Relaxed structures: PdAl3

Films of PdAl3 with (100) faces were cut to different thicknesses. Each has the bulk's composition, and bare surfaces. The in-plane lattice was held at the bulk's, and all atoms relaxed.

PdAl3 (Pnma), relaxed in r2SCAN+D3(BJ):
{"group": "Pnma", "cell": {"a": 6.649, "b": 7.702, "c": 4.988}, "sites": [["Al", "4c", 0.0149, 0.25, 0.5657], ["Al", "8d", 0.1697, 0.5456, 0.8427], ["Pd", "4c", 0.1299, 0.25, 0.0503]]}

The (100) surface of PdAl3 (Pnma), 6.7 Å film, relaxed in r2SCAN:
16
Lattice="7.7175 0 0 0 5.0148 0 0 0 18.6506" pbc="T T F"
Al 1.929 0 6.457
Pd 1.929 2.507 6.885
Al 3.874 1.239 7.83
Al 7.702 1.239 7.83
Al 3.875 3.775 7.83
Al 7.701 3.775 7.83
Pd 5.788 2.508 9.057
Al 5.788 0 9.164
Al 1.929 2.508 9.486
Pd 1.929 0 9.594
Al 0.016 1.268 10.821
Al 3.842 1.268 10.821
Al 0.016 3.747 10.82
Al 3.843 3.747 10.82
Pd 5.788 0 11.766
Al 5.788 2.507 12.193

The (100) surface of PdAl3 (Pnma), 6.7 Å film, relaxed in PBEsol:
16
Lattice="7.7062 0 0 0 5 0 0 0 18.6506" pbc="T T F"
Al 1.927 0 6.418
Pd 1.927 2.499 6.878
Al 3.886 1.236 7.81
Al 7.673 1.236 7.81
Al 3.876 3.766 7.826
Al 7.683 3.766 7.826
Pd 5.78 2.498 9.071
Al 5.78 4.997 9.189
Al 1.927 2.497 9.461
Pd 1.927 4.998 9.58
Al 0.023 1.266 10.825
Al 3.83 1.266 10.825
Al 0.033 3.736 10.841
Al 3.82 3.736 10.841
Pd 5.78 4.999 11.772
Al 5.78 2.5 12.233

The (100) surface of PdAl3 (Pnma), 6.7 Å film, relaxed in r2SCAN+D3(BJ):
16
Lattice="7.6939 0 0 0 4.9885 0 0 0 18.6506" pbc="T T F"
Al 1.923 0 6.452
Pd 1.923 2.494 6.881
Al 3.869 1.233 7.828
Al 7.672 1.233 7.828
Al 3.868 3.756 7.83
Al 7.673 3.756 7.83
Pd 5.77 2.494 9.064
Al 5.77 0 9.173
Al 1.923 2.494 9.477
Pd 1.923 0 9.587
Al 0.021 1.262 10.82
Al 3.826 1.262 10.82
Al 0.022 3.727 10.822
Al 3.825 3.727 10.822
Pd 5.77 0 11.769
Al 5.77 2.494 12.199

The (100) surface of PdAl3 (Pnma), 10.1 Å film, relaxed in r2SCAN:
24
Lattice="7.7175 0 0 0 5.0148 0 0 0 22.0013" pbc="T T F"
Al 4.321 3.893 6.798
Al 7.256 3.893 6.798
Pd 1.929 2.977 6.875
Al 1.929 0.433 7.078
Al 5.788 0.834 7.844
Al 0.451 2.108 8.723
Al 3.408 2.108 8.723
Pd 5.788 3.075 8.884
Al 4.022 4.644 9.674
Al 7.555 4.644 9.674
Pd 1.929 0.823 10.386
Al 5.788 1.698 11.007
Al 1.929 3.317 10.994
Pd 5.788 4.192 11.615
Al 0.163 0.37 12.327
Al 3.696 0.37 12.327
Pd 1.929 1.939 13.117
Al 4.31 2.907 13.279
Al 7.266 2.907 13.279
Al 1.929 4.181 14.158
Al 5.788 4.582 14.924
Pd 5.788 2.038 15.126
Al 0.462 1.122 15.203
Al 3.397 1.122 15.203

The (100) surface of PdAl3 (Pnma), 10.1 Å film, relaxed in PBEsol:
24
Lattice="7.7062 0 0 0 5 0 0 0 22.0013" pbc="T T F"
Al 4.332 3.805 6.765
Al 7.228 3.805 6.765
Pd 1.927 2.943 6.911
Al 1.927 0.398 7.167
Al 5.78 0.874 7.681
Al 0.449 2.113 8.765
Al 3.404 2.113 8.765
Pd 5.78 3.045 8.899
Al 4.048 4.651 9.652
Al 7.511 4.651 9.652
Pd 1.927 0.787 10.401
Al 5.78 1.71 11.015
Al 1.927 3.29 10.986
Pd 5.78 4.213 11.601
Al 0.195 0.349 12.349
Al 3.658 0.349 12.349
Pd 1.927 1.955 13.102
Al 4.302 2.887 13.236
Al 7.257 2.887 13.236
Al 1.927 4.126 14.32
Al 5.78 4.602 14.834
Pd 5.78 2.057 15.091
Al 0.479 1.195 15.237
Al 3.374 1.195 15.237

The (100) surface of PdAl3 (Pnma), 10.1 Å film, relaxed in r2SCAN+D3(BJ):
24
Lattice="7.6939 0 0 0 4.9885 0 0 0 22.0013" pbc="T T F"
Al 4.313 3.865 6.805
Al 7.228 3.865 6.805
Pd 1.923 2.959 6.888
Al 1.923 0.423 7.138
Al 5.77 0.838 7.842
Al 0.449 2.11 8.741
Al 3.398 2.11 8.741
Pd 5.77 3.063 8.899
Al 4.013 4.63 9.678
Al 7.528 4.63 9.678
Pd 1.923 0.822 10.387
Al 5.77 1.682 11.007
Al 1.923 3.307 10.994
Pd 5.77 4.166 11.614
Al 0.166 0.358 12.323
Al 3.681 0.358 12.323
Pd 1.923 1.926 13.102
Al 4.296 2.879 13.26
Al 7.245 2.879 13.26
Al 1.923 4.151 14.159
Al 5.77 4.566 14.863
Pd 5.77 2.03 15.113
Al 0.466 1.123 15.196
Al 3.381 1.123 15.196

The (100) surface of PdAl3 (Pnma), 13.4 Å film, relaxed in r2SCAN:
32
Lattice="7.7175 0 0 0 5.0148 0 0 0 25.352" pbc="T T F"
Al 1.929 0.103 6.835
Pd 1.929 2.584 6.891
Al 4.153 3.651 6.992
Al 7.423 3.651 6.992
Al 5.788 0.327 7.929
Al 0.376 1.527 8.618
Al 3.482 1.527 8.618
Pd 5.788 2.64 8.665
Al 4.196 4.063 9.977
Al 7.38 4.063 9.977
Pd 1.929 0.143 10.058
Al 1.929 2.682 10.803
Al 5.788 2.068 11.181
Pd 5.788 4.667 11.952
Al 0.355 0.705 12.096
Al 3.504 0.705 12.096
Al 4.214 3.212 13.256
Al 7.363 3.212 13.256
Pd 1.929 2.16 13.4
Al 1.929 4.576 14.171
Al 5.788 0.174 14.549
Pd 5.788 2.651 15.294
Al 0.337 1.555 15.375
Al 3.522 1.555 15.375
Pd 1.929 0.133 16.687
Al 4.235 4.034 16.734
Al 7.341 4.034 16.734
Al 1.929 2.834 17.423
Al 0.294 1.143 18.36
Al 3.565 1.143 18.36
Pd 5.788 0.076 18.461
Al 5.788 2.61 18.517

The (100) surface of PdAl3 (Pnma), 13.4 Å film, relaxed in PBEsol:
32
Lattice="7.7062 0 0 0 5 0 0 0 25.352" pbc="T T F"
Pd 1.927 2.545 6.942
Al 4.199 3.533 6.866
Al 7.36 3.533 6.866
Al 1.927 0.054 7.04
Al 5.78 0.363 7.772
Pd 5.78 2.638 8.648
Al 0.374 1.609 8.729
Al 3.479 1.609 8.729
Al 4.201 4.123 9.896
Al 7.358 4.123 9.896
Pd 1.927 0.172 10.093
Al 1.927 2.736 10.894
Al 5.78 2.03 11.123
Pd 5.78 4.616 11.905
Al 0.363 0.659 12.119
Al 3.491 0.659 12.119
Al 4.216 3.159 13.233
Al 7.344 3.159 13.233
Pd 1.927 2.116 13.447
Al 1.927 4.53 14.229
Al 5.78 0.236 14.458
Pd 5.78 2.672 15.259
Al 0.348 1.623 15.456
Al 3.505 1.623 15.456
Al 4.228 4.109 16.623
Al 7.332 4.109 16.623
Pd 1.927 0.138 16.704
Al 1.927 2.863 17.58
Al 5.78 2.554 18.312
Pd 5.78 0.045 18.41
Al 0.346 1.033 18.486
Al 3.507 1.033 18.486

The (100) surface of PdAl3 (Pnma), 13.4 Å film, relaxed in r2SCAN+D3(BJ):
32
Lattice="7.6939 0 0 0 4.9885 0 0 0 25.352" pbc="T T F"
Al 1.923 0.101 6.887
Pd 1.923 2.571 6.92
Al 4.153 3.617 6.993
Al 7.387 3.617 6.993
Al 5.77 0.328 7.939
Al 0.377 1.536 8.659
Al 3.47 1.536 8.659
Pd 5.77 2.625 8.684
Al 4.18 4.047 9.976
Al 7.361 4.047 9.976
Pd 1.923 0.142 10.078
Al 1.923 2.673 10.828
Al 5.77 2.052 11.185
Pd 5.77 4.636 11.945
Al 0.353 0.696 12.102
Al 3.494 0.696 12.102
Al 4.2 3.19 13.25
Al 7.341 3.19 13.25
Pd 1.923 2.142 13.407
Al 1.923 4.547 14.167
Al 5.77 0.179 14.524
Pd 5.77 2.637 15.274
Al 0.333 1.553 15.376
Al 3.514 1.553 15.376
Pd 1.923 0.131 16.668
Al 4.224 4.03 16.693
Al 7.317 4.03 16.693
Al 1.923 2.822 17.413
Pd 5.77 0.077 18.432
Al 0.306 1.122 18.359
Al 3.541 1.122 18.359
Al 5.77 2.595 18.465

The (100) surface of PdAl3 (Pnma), 16.8 Å film, relaxed in r2SCAN:
40
Lattice="7.7175 0 0 0 5.0148 0 0 0 28.7027" pbc="T T F"
Al 1.929 0.235 6.851
Pd 1.929 2.719 6.876
Al 4.171 3.774 6.95
Al 7.406 3.774 6.95
Al 5.788 0.483 7.887
Al 0.383 1.696 8.628
Al 3.476 1.696 8.628
Pd 5.788 2.784 8.658
Al 4.191 4.231 9.932
Al 7.385 4.231 9.932
Pd 1.929 0.302 10.078
Al 1.929 2.838 10.831
Al 5.788 2.205 11.158
Pd 5.788 4.796 11.916
Al 0.352 0.825 12.111
Al 3.507 0.825 12.111
Al 4.217 3.322 13.25
Al 7.359 3.322 13.25
Pd 1.929 2.268 13.432
Al 1.929 4.696 14.204
Al 5.788 0.319 14.499
Pd 5.788 2.747 15.271
Al 0.358 1.693 15.452
Al 3.5 1.693 15.452
Al 4.211 4.189 16.592
Al 7.366 4.189 16.592
Pd 1.929 0.219 16.787
Al 1.929 2.81 17.544
Al 5.788 2.177 17.872
Pd 5.788 4.713 18.625
Al 0.333 0.784 18.771
Al 3.526 0.784 18.771
Pd 1.929 2.231 20.045
Al 4.241 3.319 20.075
Al 7.335 3.319 20.075
Al 1.929 4.532 20.816
Al 0.312 1.241 21.753
Al 3.547 1.241 21.753
Pd 5.788 2.296 21.827
Al 5.788 4.78 21.852

The (100) surface of PdAl3 (Pnma), 16.8 Å film, relaxed in PBEsol:
40
Lattice="7.7062 0 0 0 5 0 0 0 28.7027" pbc="T T F"
Al 4.229 3.624 6.816
Al 7.33 3.624 6.816
Pd 1.927 2.646 6.914
Al 1.927 0.133 7.141
Al 5.78 0.498 7.731
Al 0.383 1.766 8.734
Al 3.47 1.766 8.734
Pd 5.78 2.759 8.658
Al 4.199 4.285 9.848
Al 7.36 4.285 9.848
Pd 1.927 0.321 10.118
Al 1.927 2.884 10.919
Al 5.78 2.156 11.116
Pd 5.78 4.733 11.869
Al 0.363 0.767 12.142
Al 3.49 0.767 12.142
Al 4.214 3.269 13.223
Al 7.345 3.269 13.223
Pd 1.927 2.235 13.466
Al 1.927 4.648 14.277
Al 5.78 0.352 14.425
Pd 5.78 2.765 15.237
Al 0.361 1.731 15.48
Al 3.492 1.731 15.48
Al 4.216 4.233 16.56
Al 7.344 4.233 16.56
Pd 1.927 0.266 16.833
Al 1.927 2.844 17.586
Al 5.78 2.116 17.784
Pd 5.78 4.679 18.585
Al 0.346 0.715 18.854
Al 3.507 0.715 18.854
Pd 1.927 2.241 20.045
Al 4.236 3.234 19.968
Al 7.323 3.234 19.968
Al 1.927 4.502 20.972
Al 5.78 4.867 21.562
Pd 5.78 2.354 21.789
Al 0.376 1.376 21.887
Al 3.477 1.376 21.887

The (100) surface of PdAl3 (Pnma), 16.8 Å film, relaxed in r2SCAN+D3(BJ):
40
Lattice="7.6939 0 0 0 4.9885 0 0 0 28.7027" pbc="T T F"
Pd 1.923 2.689 6.917
Al 4.182 3.717 6.94
Al 7.358 3.717 6.94
Al 1.923 0.208 6.966
Al 5.77 0.474 7.911
Al 0.381 1.706 8.691
Al 3.466 1.706 8.691
Pd 5.77 2.765 8.691
Al 4.172 4.216 9.943
Al 7.368 4.216 9.943
Pd 1.923 0.306 10.12
Al 1.923 2.835 10.875
Al 5.77 2.189 11.175
Pd 5.77 4.762 11.918
Al 0.349 0.814 12.137
Al 3.498 0.814 12.137
Al 4.199 3.304 13.252
Al 7.342 3.304 13.252
Pd 1.923 2.253 13.45
Al 1.923 4.668 14.219
Al 5.77 0.32 14.484
Pd 5.77 2.735 15.253
Al 0.352 1.685 15.451
Al 3.495 1.685 15.451
Al 4.196 4.174 16.566
Al 7.345 4.174 16.566
Pd 1.923 0.226 16.784
Al 1.923 2.799 17.527
Al 5.77 2.154 17.828
Pd 5.77 4.682 18.583
Al 0.325 0.773 18.759
Al 3.522 0.773 18.759
Pd 1.923 2.223 20.012
Al 4.228 3.283 20.012
Al 7.313 3.283 20.012
Al 1.923 4.515 20.792
Al 5.77 4.78 21.737
Al 0.336 1.271 21.762
Al 3.511 1.271 21.762
Pd 5.77 2.3 21.785
